Relaxed structures from a DFT study of these cases:
- a Si dangling bond (backed by three C) with added O near the interface of SiO2 on the polar faces of 4H-SiC
- a Si dangling bond (backed by three C) near the interface of SiO2 on the polar faces of 4H-SiC

They can include metastable forms and reference structures, such as a clean host or a free molecule. Learned potentials proposed many of the starting structures, and made any amorphous part.

A periodic cell (C91H7O64Si120, charge +1), relaxed in HSE06:
282
Lattice="11.0972 0 0 -0.4268 11.089 0 -0.8096 0.6209 25.9901" pbc="T T T"
C 4.066 4.633 0.517
C 3.175 7.624 0.643
C 4.943 1.633 0.666
C 0.978 5.298 0.741
C 6.163 6.861 0.719
C 8.28 9.031 0.717
C 10.859 0.113 0.786
C 7.972 1.045 0.751
C 1.895 2.38 0.781
C 10.023 3.049 0.811
C 7.041 3.889 0.797
C 9.193 6.066 0.823
C 0.191 8.288 0.824
C 5.315 9.816 0.799
C 2.326 10.559 0.78
Si 3.636 2.897 1.246
Si 2.76 5.85 1.183
Si 5.744 5.128 1.305
Si 4.884 8.085 1.345
Si 7.043 10.325 1.288
Si 1.467 0.66 1.397
Si 6.606 2.174 1.366
Si 0.615 3.577 1.402
Si 8.746 4.318 1.407
Si 7.862 7.32 1.361
Si 1.903 8.817 1.359
Si 9.989 9.498 1.391
Si 4.043 11.042 1.376
Si 9.642 1.363 1.517
Si -0.217 6.583 1.453
C 2.761 5.841 3.139
C 3.631 2.897 3.176
C 5.738 5.11 3.209
C 7.887 7.317 3.248
C 4.888 8.071 3.231
C 1.915 8.803 3.249
C 7.045 10.31 3.208
C 1.478 0.666 3.278
C 6.606 2.15 3.254
C 0.629 3.608 3.282
C 8.747 4.356 3.281
C -0.211 6.57 3.308
C 10.009 9.519 3.276
C 4.046 11.034 3.256
C 9.613 1.386 3.353
Si 5.32 3.385 3.85
Si 2.352 4.124 3.829
Si 4.458 6.339 3.83
Si 6.604 8.569 3.845
Si 6.182 0.426 3.87
Si 3.195 1.177 3.864
Si 0.221 1.894 3.933
Si 8.31 2.633 3.902
Si 10.456 4.843 3.904
Si 7.449 5.593 3.863
Si 1.508 7.07 3.861
Si 9.592 7.802 3.9
Si 3.617 9.305 3.873
Si 0.628 10.024 3.89
Si 8.737 10.748 3.911
C 2.356 4.124 5.744
C 4.465 6.341 5.737
C 6.606 8.561 5.75
C 6.183 0.414 5.764
C 3.196 1.17 5.768
C 0.214 1.897 5.81
C 8.311 2.633 5.787
C 5.325 3.378 5.752
C 10.456 4.849 5.787
C 7.456 5.594 5.759
C 1.506 7.071 5.761
C 9.598 7.804 5.787
C 3.619 9.301 5.771
C 0.633 10.027 5.788
C 8.738 10.752 5.794
Si 1.494 0.667 6.407
Si 9.592 1.394 6.393
Si 6.598 2.135 6.379
Si 3.625 2.889 6.386
Si 0.654 3.628 6.388
Si 8.742 4.363 6.384
Si 5.742 5.109 6.359
Si 2.775 5.841 6.384
Si -0.203 6.577 6.381
Si 7.88 7.323 6.374
Si 4.899 8.064 6.37
Si 1.919 8.796 6.393
Si 10.024 9.529 6.408
Si 7.029 10.275 6.4
Si 4.05 11.024 6.39
C 5.742 5.11 8.245
C 1.49 0.669 8.302
C 9.591 1.391 8.269
C 6.595 2.126 8.263
C 3.625 2.882 8.288
C 0.659 3.63 8.273
C 8.749 4.363 8.273
C 2.774 5.839 8.29
C -0.194 6.582 8.269
C 7.883 7.327 8.26
C 4.904 8.063 8.27
C 1.92 8.797 8.292
C 10.026 9.532 8.3
C 7.03 10.279 8.296
C 4.048 11.02 8.29
Si 7.007 3.856 8.833
Si 7.887 0.919 8.918
Si 4.897 1.652 8.933
Si 1.923 2.399 8.927
Si 10.055 3.104 8.857
Si 4.052 4.602 8.906
Si 1.069 5.346 8.918
Si 9.188 6.117 8.856
Si 6.179 6.828 8.887
Si 3.207 7.566 8.905
Si 0.212 8.3 8.912
Si 8.309 9.045 8.912
Si 5.324 9.785 8.917
Si 2.346 10.526 8.911
Si -0.653 11.264 8.915
C 10.068 3.092 10.72
C 6.999 3.846 10.682
C 9.201 6.125 10.736
C 7.888 0.926 10.831
C 1.917 2.406 10.837
C 4.063 4.595 10.814
C 1.083 5.341 10.849
C 6.179 6.825 10.785
C 3.213 7.567 10.818
C 0.215 8.296 10.822
C 8.305 9.043 10.811
C 5.322 9.788 10.823
C 2.342 10.53 10.806
C -0.661 11.268 10.811
C 4.892 1.651 10.862
Si 8.745 4.344 11.102
Si 1.477 0.672 11.411
Si 6.612 2.165 11.449
Si 5.791 5.083 11.378
Si 2.812 5.833 11.412
Si -0.199 6.567 11.439
Si 7.885 7.302 11.403
Si 4.923 8.067 11.449
Si 1.925 8.809 11.386
Si 10.017 9.541 11.412
Si 7.03 10.285 11.44
Si 9.594 1.423 11.46
Si 3.611 2.891 11.494
Si 0.614 3.612 11.467
Si 4.039 11.005 11.469
C 8.707 4.297 12.823
C 1.472 0.662 13.269
C 5.834 5.06 13.256
C 2.884 5.822 13.342
C 7.847 7.264 13.295
C 1.918 8.827 13.291
C 10.009 9.544 13.287
C 7.02 10.287 13.326
C 9.58 1.448 13.437
C 6.602 2.172 13.385
C 0.561 3.625 13.421
C 4.921 8.07 13.39
C 4.029 10.998 13.391
C 3.578 2.912 13.451
C -0.432 6.474 13.47
Si 7.629 5.411 13.8
Si 1.757 7.127 13.806
Si 8.319 2.846 13.883
Si 10.127 4.699 13.877
Si 4.648 6.306 13.911
Si 9.487 7.842 13.896
Si 0.599 10.044 13.906
Si 8.72 10.781 13.946
Si 6.172 0.437 13.97
Si 3.156 1.144 13.965
Si 0.222 1.861 14.003
Si 5.334 3.411 13.973
Si 2.253 4.165 14.048
Si 6.644 8.548 13.966
Si 3.614 9.268 14.027
O 0.503 6.658 14.662
C 8.671 4.35 15.149
O 4.879 6.211 15.53
O 9.433 7.972 15.512
O 0.673 10.199 15.54
O 6.048 0.453 15.579
O 2.946 1.015 15.591
O 5.452 3.655 15.601
O 6.92 8.611 15.598
O 3.326 9.002 15.629
O 8.699 10.539 15.575
O 0.425 1.643 15.656
O 2.055 4.408 15.657
Si 1.526 0.536 16.233
H 8.654 4.388 16.233
Si 8.406 9.045 16.166
Si 5.197 4.962 16.528
O 2.349 6.811 16.772
Si 2.376 5.199 17.04
H 10.376 1.777 17.101
Si 3.028 8.271 17.069
Si 6.188 0.743 17.152
O 7.423 1.76 17.34
O 3.872 4.747 17.42
O 4.853 1.46 17.73
O 6.29 5.276 17.66
O 8.67 8.98 17.727
O 4.459 8.154 17.791
O 6.001 10.379 17.839
O 1.212 11.475 17.827
O 9.989 1.542 17.951
O 2.024 9.069 18.046
O 1.498 4.718 18.303
Si 8.582 2.158 18.398
O 8.697 3.781 18.514
Si 5.509 9.052 18.634
O 8.897 6.493 18.715
Si 1.432 10.291 18.946
Si 8.325 7.991 18.959
O 6.71 8.055 19.043
Si 4.501 2.232 19.117
O 2.951 2.674 19.179
Si 5.863 5.035 19.254
O 5.451 3.484 19.382
Si 8.67 5.078 19.491
Si 1.869 3.786 19.606
O 0.015 9.985 19.638
H 4.819 5.939 19.722
O 8.152 1.46 19.789
O 4.797 9.564 19.97
O 0.514 3.076 20.126
O 7.198 5.21 20.147
O 2.456 10.628 20.17
O 4.859 1.181 20.276
O 8.98 8.598 20.287
O 9.765 4.874 20.649
Si 4.007 10.771 20.672
O 2.442 4.69 20.848
Si 10.053 9.677 20.824
Si 8.671 1.173 21.287
Si -0.513 3.62 21.27
O 9.237 10.981 21.316
O 9.561 2.465 21.713
O 1.062 6.707 21.764
O -0.258 9.004 22.067
O 7.347 0.955 22.212
Si 1.668 5.256 22.165
O 4.518 10.694 22.206
O 0.431 4.219 22.461
Si 0.199 7.635 22.77
Si 5.624 11.53 23.066
O 9.985 6.783 23.23
O 2.549 5.493 23.501
O 5.225 1.562 23.852
O 1.153 7.929 24.049
O 8.843 4.459 24.136
O 4.127 3.699 24.248
O 9.763 2.03 24.339
O 5.083 5.994 24.331
O 3.941 8.184 24.292
O 6.685 8.243 24.311
O 6.169 10.643 24.287
O 2.63 1.586 24.394
O 2.393 10.121 24.359
O 8.716 10.379 24.364
O 0.006 11.246 24.361
Si 9.602 5.874 24.501
Si 3.687 5.174 24.615
Si 4.085 2.203 24.77
Si 5.324 7.514 24.841
Si 2.446 8.566 24.781
Si 7.319 9.675 24.85
Si 1.506 11.324 24.927
Si 9.639 11.628 24.911
Si 8.806 3.119 25.075
O -0.086 5.666 25.32
O 7.457 2.139 25.367
O 8.567 6.762 25.383
H 1.002 3.008 25.677
H 6.263 4.497 25.693
H -0.638 8.863 25.72
H 4.477 10.449 25.696

A periodic cell (C91H7O64Si120, net moment 1 μB), relaxed in HSE06:
282
Lattice="11.0972 0 0 -0.4268 11.089 0 -0.8096 0.6209 25.9901" pbc="T T T"
C 4.058 4.634 0.515
C 3.166 7.624 0.64
C 7.964 1.047 0.746
C 4.935 1.633 0.661
C 0.969 5.299 0.736
C 6.154 6.862 0.715
C 8.272 9.031 0.714
C 10.851 0.113 0.781
C 1.887 2.38 0.775
C 10.014 3.051 0.806
C 7.032 3.89 0.792
C 9.184 6.067 0.817
C 0.181 8.289 0.818
C 5.305 9.817 0.793
C 2.317 10.56 0.774
Si 3.627 2.897 1.245
Si 2.751 5.851 1.183
Si 5.735 5.129 1.304
Si 4.874 8.085 1.343
Si 7.034 10.326 1.284
Si 1.459 0.661 1.395
Si 6.597 2.175 1.364
Si 0.607 3.578 1.399
Si 8.737 4.319 1.403
Si -0.227 6.584 1.448
Si 7.853 7.321 1.359
Si 1.894 8.818 1.356
Si 9.98 9.499 1.389
Si 4.034 11.043 1.374
Si 9.633 1.364 1.512
C 2.75 5.841 3.133
C 6.594 2.15 3.248
C 3.62 2.897 3.171
C 5.726 5.11 3.204
C 7.875 7.318 3.241
C 4.876 8.071 3.225
C 1.904 8.804 3.242
C 7.033 10.312 3.201
C 1.468 0.666 3.272
C 9.602 1.386 3.345
C 0.619 3.607 3.275
C 8.735 4.356 3.273
C -0.222 6.57 3.3
C 9.999 9.52 3.269
C 4.035 11.035 3.251
Si 2.341 4.124 3.829
Si 4.447 6.34 3.83
Si 6.591 8.57 3.841
Si 6.17 0.427 3.869
Si 3.185 1.177 3.864
Si 0.211 1.894 3.93
Si 8.298 2.632 3.898
Si 5.309 3.386 3.85
Si 10.445 4.842 3.9
Si 7.436 5.593 3.861
Si 1.497 7.07 3.858
Si 9.581 7.802 3.895
Si 3.606 9.306 3.872
Si 0.618 10.024 3.888
Si 8.725 10.749 3.907
C 5.312 3.378 5.748
C 2.344 4.123 5.738
C 4.453 6.341 5.732
C 6.589 8.564 5.74
C 6.169 0.414 5.759
C 3.184 1.171 5.765
C 0.201 1.895 5.802
C 8.296 2.63 5.777
C 10.443 4.847 5.777
C 7.441 5.594 5.75
C 1.494 7.071 5.752
C 9.584 7.805 5.776
C 3.607 9.302 5.764
C 0.621 10.027 5.781
C 8.723 10.752 5.785
Si 1.482 0.666 6.409
Si 9.578 1.393 6.39
Si 6.585 2.135 6.381
Si 3.612 2.89 6.391
Si 0.641 3.627 6.385
Si 8.727 4.359 6.377
Si 5.728 5.109 6.363
Si 2.762 5.841 6.386
Si -0.216 6.576 6.375
Si 7.863 7.326 6.365
Si 4.884 8.065 6.373
Si 1.907 8.796 6.393
Si 10.01 9.529 6.403
Si 7.014 10.275 6.4
Si 4.036 11.024 6.394
C 5.725 5.11 8.244
C 7.861 7.332 8.24
C 1.479 0.668 8.297
C 9.577 1.39 8.26
C 6.581 2.125 8.261
C 3.613 2.883 8.288
C 0.646 3.627 8.262
C 8.731 4.356 8.253
C 2.759 5.84 8.282
C -0.212 6.581 8.25
C 4.885 8.062 8.267
C 1.907 8.795 8.282
C 10.011 9.534 8.286
C 7.014 10.279 8.289
C 4.034 11.019 8.289
Si 6.991 3.856 8.836
Si 9.162 6.114 8.826
Si 7.874 0.917 8.918
Si 4.883 1.65 8.941
Si 1.909 2.399 8.928
Si 10.041 3.104 8.852
Si 4.033 4.606 8.918
Si 1.053 5.344 8.913
Si 6.163 6.83 8.889
Si 3.188 7.564 8.917
Si 0.198 8.301 8.903
Si 8.296 9.045 8.906
Si 5.308 9.782 8.923
Si 2.331 10.52 8.92
Si -0.665 11.265 8.912
C 10.053 3.092 10.711
C 6.983 3.846 10.684
C 9.16 6.12 10.675
C 7.878 0.922 10.825
C 1.907 2.407 10.832
C 4.037 4.605 10.823
C 1.052 5.341 10.823
C 6.163 6.828 10.782
C 3.191 7.564 10.822
C 0.193 8.296 10.792
C 8.294 9.044 10.798
C 5.308 9.781 10.824
C 2.326 10.519 10.809
C -0.67 11.272 10.801
C 4.88 1.647 10.865
Si 8.732 4.351 11.094
Si 1.47 0.672 11.412
Si 5.771 5.089 11.386
Si -0.258 6.563 11.386
Si 7.876 7.299 11.389
Si 1.897 8.794 11.422
Si 10.01 9.541 11.401
Si 7.018 10.279 11.439
Si 9.586 1.425 11.456
Si 6.605 2.162 11.45
Si 3.602 2.895 11.498
Si 0.603 3.619 11.463
Si 2.767 5.839 11.454
Si 4.9 8.057 11.461
Si 4.023 10.996 11.48
C 8.739 4.335 12.816
C 1.473 0.669 13.266
C 5.817 5.075 13.262
C -0.311 6.53 13.294
C 7.888 7.268 13.28
C 1.876 8.779 13.305
C 10.012 9.555 13.269
C 7.016 10.28 13.323
C 9.581 1.452 13.429
C 6.62 2.175 13.38
C 3.586 2.911 13.449
C 0.565 3.625 13.416
C 2.787 5.851 13.366
C 4.914 8.052 13.398
C 4.019 10.976 13.4
Si 7.636 5.433 13.789
Si 8.353 2.879 13.873
Si 10.19 4.788 13.853
Si 4.564 6.295 13.921
Si 1.425 7.052 13.871
Si 9.576 7.818 13.856
Si 0.612 10.036 13.894
Si 8.723 10.776 13.929
Si 6.168 0.429 13.967
Si 3.159 1.141 13.959
Si 0.223 1.869 13.996
Si 5.347 3.41 13.958
Si 2.257 4.176 14.044
Si 6.652 8.529 13.957
Si 3.558 9.214 14.029
C 8.714 4.404 15.132
O 0.874 6.939 15.401
O 4.822 6.161 15.544
O 9.461 7.946 15.474
O 0.666 10.216 15.532
O 6.062 0.453 15.582
O 2.951 1.025 15.588
O 5.505 3.626 15.587
O 6.945 8.588 15.59
O 3.327 8.954 15.644
O 8.713 10.524 15.559
O 0.426 1.655 15.654
O 2.079 4.391 15.668
Si 8.442 9.019 16.128
Si 1.529 0.543 16.219
H 8.697 4.448 16.216
Si 5.199 4.914 16.519
O 2.503 6.745 17.027
Si 6.219 0.762 17.146
H 10.396 1.767 17.089
Si 2.419 5.13 17.073
Si 3.08 8.258 17.101
O 7.449 1.789 17.325
O 3.904 4.594 17.427
O 6.293 5.27 17.647
O 4.886 1.473 17.744
O 8.721 8.965 17.693
O 4.531 8.215 17.793
O 1.228 11.487 17.818
O 10.014 1.55 17.948
O 6.069 10.422 17.869
O 2.07 9.082 18.06
O 1.518 4.619 18.315
Si 8.607 2.166 18.386
O 8.722 3.787 18.513
Si 5.575 9.086 18.644
O 8.941 6.492 18.708
Si 8.379 7.996 18.934
Si 1.475 10.311 18.933
O 6.768 8.078 19.049
Si 4.546 2.231 19.139
Si 5.88 5.042 19.24
O 2.986 2.625 19.265
O 5.482 3.491 19.418
Si 8.694 5.084 19.483
Si 1.887 3.736 19.637
H 4.835 5.948 19.704
O 0.068 10.018 19.657
O 8.173 1.469 19.781
O 4.867 9.572 19.995
O 7.219 5.234 20.13
O 0.529 3.034 20.171
O 2.509 10.653 20.154
O 4.942 1.176 20.286
O 9.041 8.603 20.261
O 9.783 4.866 20.649
Si 4.053 10.776 20.67
Si 10.088 9.693 20.815
O 2.439 4.674 20.868
Si 8.678 1.173 21.279
Si -0.51 3.611 21.283
O 9.249 10.984 21.31
O 9.552 2.467 21.729
O 1.057 6.705 21.766
O -0.245 9.015 22.074
O 7.354 0.947 22.208
Si 1.66 5.253 22.172
O 4.518 10.695 22.221
O 0.421 4.222 22.48
Si 0.195 7.638 22.767
Si 5.628 11.537 23.065
O 9.976 6.79 23.226
O 2.539 5.5 23.509
O 5.23 1.575 23.848
O 8.835 4.462 24.131
O 1.145 7.924 24.053
O 4.115 3.701 24.244
O 9.757 2.032 24.34
O 5.076 5.995 24.329
O 3.932 8.185 24.289
O 6.673 8.25 24.306
O 6.169 10.656 24.295
O 2.631 1.582 24.386
O 2.381 10.118 24.355
O 8.712 10.378 24.362
O 0 11.253 24.356
Si 9.594 5.877 24.494
Si 3.679 5.176 24.617
Si 4.083 2.205 24.765
Si 5.315 7.517 24.839
Si 2.437 8.564 24.781
Si 7.313 9.678 24.849
Si 1.5 11.324 24.923
Si 9.632 11.63 24.909
Si 8.798 3.122 25.072
O -0.097 5.668 25.315
O 7.449 2.144 25.361
O 8.556 6.763 25.376
H 0.994 3.009 25.671
H 6.252 4.498 25.688
H -0.647 8.865 25.714
H 4.466 10.449 25.691

A periodic cell (C91H7O64Si120, charge -1), relaxed in HSE06:
282
Lattice="11.0972 0 0 -0.4268 11.089 0 -0.8096 0.6209 25.9901" pbc="T T T"
C 4.061 4.634 0.507
C 3.164 7.632 0.626
C 7.967 1.054 0.745
C 4.942 1.633 0.652
C 0.971 5.307 0.734
C 6.154 6.868 0.708
C 8.27 9.041 0.707
C 10.853 0.121 0.784
C 1.889 2.389 0.777
C 10.015 3.06 0.808
C 7.037 3.899 0.79
C 9.188 6.078 0.817
C 0.184 8.299 0.816
C 5.308 9.824 0.794
C 2.319 10.57 0.776
Si 3.634 2.901 1.242
Si 2.756 5.858 1.177
Si 5.737 5.136 1.3
Si 4.875 8.093 1.337
Si 7.037 10.335 1.285
Si 1.462 0.671 1.398
Si 6.601 2.183 1.362
Si 0.61 3.588 1.4
Si 8.741 4.33 1.405
Si -0.222 6.594 1.449
Si 7.854 7.331 1.355
Si 1.898 8.827 1.354
Si 9.981 9.508 1.388
Si 4.039 11.05 1.374
Si 9.637 1.374 1.514
C 2.762 5.855 3.129
C 6.604 2.165 3.246
C 3.632 2.909 3.169
C 5.737 5.124 3.201
C 7.885 7.332 3.238
C 4.886 8.084 3.221
C 1.916 8.817 3.24
C 7.044 10.326 3.201
C 1.478 0.681 3.273
C 9.612 1.401 3.346
C 0.629 3.622 3.275
C 8.746 4.372 3.274
C -0.21 6.585 3.3
C 10.008 9.533 3.268
C 4.046 11.049 3.251
Si 2.354 4.139 3.829
Si 4.459 6.354 3.831
Si 6.602 8.584 3.843
Si 6.183 0.443 3.871
Si 3.197 1.192 3.866
Si 0.222 1.91 3.933
Si 8.309 2.648 3.902
Si 5.321 3.401 3.852
Si 10.457 4.858 3.904
Si 7.448 5.609 3.863
Si 1.51 7.085 3.86
Si 9.592 7.817 3.898
Si 3.618 9.32 3.874
Si 0.629 10.038 3.89
Si 8.737 10.764 3.911
C 5.331 3.4 5.748
C 2.362 4.144 5.737
C 4.471 6.361 5.732
C 6.609 8.582 5.74
C 6.189 0.436 5.759
C 3.203 1.192 5.764
C 0.219 1.917 5.802
C 8.316 2.652 5.778
C 10.461 4.869 5.778
C 7.459 5.614 5.752
C 1.513 7.091 5.752
C 9.603 7.824 5.777
C 3.626 9.322 5.764
C 0.64 10.047 5.78
C 8.743 10.772 5.787
Si 1.501 0.688 6.411
Si 9.598 1.415 6.395
Si 6.605 2.158 6.386
Si 3.632 2.913 6.395
Si 0.66 3.65 6.391
Si 8.747 4.383 6.385
Si 5.748 5.13 6.37
Si 2.782 5.862 6.393
Si -0.196 6.598 6.382
Si 7.885 7.345 6.374
Si 4.904 8.085 6.379
Si 1.927 8.816 6.399
Si 10.03 9.549 6.409
Si 7.034 10.296 6.404
Si 4.057 11.045 6.397
C 5.751 5.137 8.249
C 7.891 7.355 8.247
C 1.504 0.697 8.292
C 9.602 1.416 8.26
C 6.608 2.154 8.263
C 3.639 2.913 8.287
C 0.67 3.656 8.265
C 8.759 4.387 8.26
C 2.784 5.865 8.286
C -0.183 6.607 8.253
C 4.913 8.086 8.268
C 1.933 8.821 8.283
C 10.038 9.558 8.288
C 7.04 10.303 8.289
C 4.062 11.047 8.286
Si 7.021 3.886 8.847
Si 9.199 6.145 8.849
Si 7.901 0.943 8.921
Si 4.909 1.681 8.944
Si 1.936 2.429 8.932
Si 10.067 3.131 8.86
Si 4.06 4.636 8.932
Si 1.079 5.375 8.93
Si 6.193 6.856 8.9
Si 3.217 7.589 8.927
Si 0.226 8.324 8.917
Si 8.324 9.07 8.913
Si 5.334 9.807 8.929
Si 2.358 10.55 8.918
Si -0.638 11.291 8.916
C 10.084 3.121 10.714
C 7.022 3.883 10.693
C 9.216 6.157 10.699
C 7.91 0.949 10.821
C 1.939 2.443 10.828
C 4.07 4.644 10.833
C 1.085 5.374 10.836
C 6.204 6.859 10.789
C 3.226 7.595 10.822
C 0.23 8.325 10.801
C 8.328 9.073 10.799
C 5.338 9.809 10.826
C 2.36 10.559 10.792
C -0.638 11.302 10.799
C 4.913 1.687 10.858
Si 8.773 4.389 11.109
Si 1.505 0.707 11.407
Si 6.641 2.194 11.448
Si 5.805 5.126 11.405
Si 7.921 7.328 11.404
Si 1.937 8.834 11.424
Si 10.045 9.57 11.406
Si 7.05 10.306 11.442
Si 9.618 1.452 11.461
Si 3.632 2.935 11.509
Si 0.634 3.65 11.47
Si 2.793 5.879 11.483
Si -0.198 6.6 11.459
Si 4.933 8.082 11.48
Si 4.053 11.036 11.473
C 8.793 4.381 12.83
C 1.509 0.715 13.254
C 5.858 5.114 13.281
C 7.948 7.298 13.292
C 1.931 8.849 13.271
C 10.05 9.588 13.268
C 7.052 10.307 13.321
C 9.616 1.479 13.429
C 6.666 2.208 13.363
C 0.595 3.653 13.407
C 2.812 5.898 13.378
C -0.191 6.584 13.398
C 4.954 8.072 13.409
C 4.058 11.033 13.369
C 3.616 2.958 13.46
Si 7.679 5.467 13.805
Si 6.199 0.462 13.947
Si 8.397 2.914 13.874
Si 10.246 4.831 13.878
Si 9.643 7.849 13.879
Si 0.662 10.077 13.87
Si 8.759 10.8 13.934
Si 3.193 1.182 13.958
Si 0.259 1.902 13.995
Si 5.391 3.436 13.951
Si 4.576 6.311 13.951
Si 1.537 7.174 14.026
Si 6.69 8.552 13.957
Si 3.606 9.282 14.04
Si 2.268 4.235 14.06
C 8.757 4.427 15.144
O 9.54 7.984 15.499
O 0.668 10.264 15.499
O 6.067 0.473 15.551
O 2.965 1.068 15.58
O 5.594 3.609 15.571
O 4.729 6.084 15.58
O 1.649 7.46 15.595
O 6.996 8.588 15.583
O 3.449 9.122 15.636
O 8.741 10.542 15.563
O 0.449 1.692 15.651
O 1.964 4.489 15.66
Si 8.481 9.036 16.136
Si 1.548 0.564 16.212
H 8.729 4.458 16.228
Si 5.127 4.82 16.538
Si 2.769 8.056 16.847
Si 6.161 0.701 17.132
H 10.395 1.797 17.088
Si 2.38 4.978 17.173
O 7.413 1.704 17.338
O 3.842 4.283 17.35
O 2.554 6.51 17.513
O 4.846 1.46 17.714
O 6.172 5.201 17.701
O 4.285 8.179 17.666
O 8.708 8.957 17.704
O 5.938 10.342 17.816
O 1.216 11.468 17.806
O 9.995 1.558 17.933
O 1.833 8.975 17.873
O 1.445 4.296 18.313
Si 8.57 2.134 18.368
O 8.643 3.76 18.484
Si 5.388 8.95 18.487
O 8.868 6.463 18.726
Si 1.407 10.183 18.827
O 6.651 7.975 18.854
Si 8.261 7.966 18.898
Si 4.517 2.122 19.155
Si 5.8 4.953 19.293
O 2.958 2.451 19.401
O 5.425 3.395 19.496
Si 8.628 5.042 19.476
O -0.011 9.963 19.593
Si 1.825 3.545 19.694
O 8.162 1.444 19.772
H 4.741 5.836 19.772
O 4.838 9.394 19.947
O 2.48 10.474 20.048
O 4.951 0.997 20.219
O 7.161 5.169 20.151
O 8.886 8.602 20.245
O 0.468 2.875 20.277
O 9.741 4.79 20.62
Si 4.019 10.603 20.589
Si 10.013 9.647 20.751
O 2.36 4.556 20.884
Si 8.628 1.123 21.27
Si -0.586 3.545 21.316
O 9.224 10.954 21.302
O 9.447 2.433 21.784
O 1.05 6.651 21.766
O -0.293 8.956 21.997
O 7.289 0.865 22.168
Si 1.608 5.183 22.174
O 4.467 10.574 22.167
O 0.336 4.198 22.507
Si 0.188 7.619 22.729
Si 5.556 11.449 23.004
O 9.973 6.783 23.223
O 2.506 5.418 23.512
O 5.16 1.496 23.791
O 1.148 7.947 24.006
O 8.82 4.472 24.141
O 4.183 3.693 24.253
O 5.052 6.006 24.312
O 3.93 8.203 24.283
O 6.679 8.238 24.309
O 6.127 10.623 24.269
O 2.6 1.615 24.399
O 9.766 2.048 24.359
O 2.381 10.14 24.357
O 8.688 10.404 24.359
O -0.009 11.245 24.361
Si 9.597 5.88 24.494
Si 3.676 5.156 24.604
Si 4.083 2.189 24.747
Si 5.307 7.521 24.83
Si 2.431 8.579 24.761
Si 7.295 9.684 24.838
Si 1.491 11.34 24.924
Si 9.625 11.639 24.912
Si 8.792 3.131 25.075
O -0.092 5.675 25.314
O 7.439 2.153 25.357
O 8.569 6.776 25.379
H 0.996 3.018 25.673
H 6.258 4.507 25.686
H -0.644 8.873 25.712
H 4.472 10.462 25.692
